Relaxed crystal structures

Sc2Ni2SnTe (I-42d), relaxed in r2SCAN+rVV10:
{"group": "I-42d", "cell": {"a": 6.064, "c": 12.174}, "sites": [["Sc", "8c", 0, 0, 0.2446], ["Ni", "8d", 0.2564, 0.25, 0.125], ["Sn", "4a", 0, 0, 0], ["Te", "4b", 0, 0, 0.5]]}

MgSc3Rh4Te4 (P-43m), relaxed in r2SCAN+rVV10:
{"group": "P-43m", "cell": {"a": 6.249}, "sites": [["Mg", "1a", 0, 0, 0], ["Sc", "3c", 0, 0.5, 0.5], ["Rh", "4e", 0.2536, 0.2536, 0.2536], ["Te", "1b", 0.5, 0.5, 0.5], ["Te", "3d", 0.5, 0, 0]]}

Rh4Zr3Te4 (P-43m), relaxed in r2SCAN:
{"group": "P-43m", "cell": {"a": 6.289}, "sites": [["Zr", "3c", 0, 0.5, 0.5], ["Rh", "4e", 0.2633, 0.2633, 0.2633], ["Te", "1b", 0.5, 0.5, 0.5], ["Te", "3d", 0.5, 0, 0]]}

Rh4Zr3Te4 (P-43m), relaxed in r2SCAN+rVV10:
{"group": "P-43m", "cell": {"a": 6.266}, "sites": [["Zr", "3c", 0, 0.5, 0.5], ["Rh", "4e", 0.2628, 0.2628, 0.2628], ["Te", "1b", 0.5, 0.5, 0.5], ["Te", "3d", 0.5, 0, 0]]}

Rh4Zr3Te4 (I-42m), relaxed in r2SCAN:
{"group": "I-42m", "cell": {"a": 6.323, "c": 12.382}, "sites": [["Zr", "2b", 0, 0, 0.5], ["Zr", "4d", 0, 0.5, 0.25], ["Rh", "8i", 0.2657, 0.2657, 0.1321], ["Te", "4c", 0, 0.5, 0], ["Te", "4e", 0, 0, 0.2377]]}

Rh4Ti3Te4 (I-42m), relaxed in r2SCAN+rVV10:
{"group": "I-42m", "cell": {"a": 6.13, "c": 11.964}, "sites": [["Ti", "2b", 0, 0, 0.5], ["Ti", "4d", 0, 0.5, 0.25], ["Rh", "8i", 0.2682, 0.2682, 0.1316], ["Te", "4c", 0, 0.5, 0], ["Te", "4e", 0, 0, 0.2345]]}

Rh2BiTe (P-6m2), relaxed in r2SCAN:
{"group": "P-6m2", "cell": {"a": 4.08, "c": 5.679}, "sites": [["Rh", "2g", 0, 0, 0.2548], ["Bi", "1c", "1/3", "2/3", 0], ["Te", "1f", "2/3", "1/3", 0.5]]}

Rh3Bi2Te (Cmcm), relaxed in r2SCAN:
{"group": "Cmcm", "cell": {"a": 4.071, "b": 21.38, "c": 5.698}, "sites": [["Rh", "4a", 0, 0, 0], ["Rh", "8f", 0, 0.3362, 0.0042], ["Bi", "4c", 0, 0.1115, 0.25], ["Te", "4c", 0, 0.4454, 0.25], ["Bi", "4c", 0, 0.775, 0.25]]}

Mg2Pt2SbTe (P-4m2), relaxed in r2SCAN:
{"group": "P-4m2", "cell": {"a": 4.465, "c": 6.337}, "sites": [["Mg", "1b", 0.5, 0.5, 0], ["Mg", "1d", 0, 0, 0.5], ["Pt", "2g", 0, 0.5, 0.2441], ["Sb", "1a", 0, 0, 0], ["Te", "1c", 0.5, 0.5, 0.5]]}

CaPdTe (F-43m), relaxed in r2SCAN+rVV10:
{"group": "F-43m", "cell": {"a": 6.609}, "sites": [["Ca", "4a", 0, 0, 0], ["Pd", "4c", 0.25, 0.25, 0.25], ["Te", "4b", 0.5, 0.5, 0.5]]}
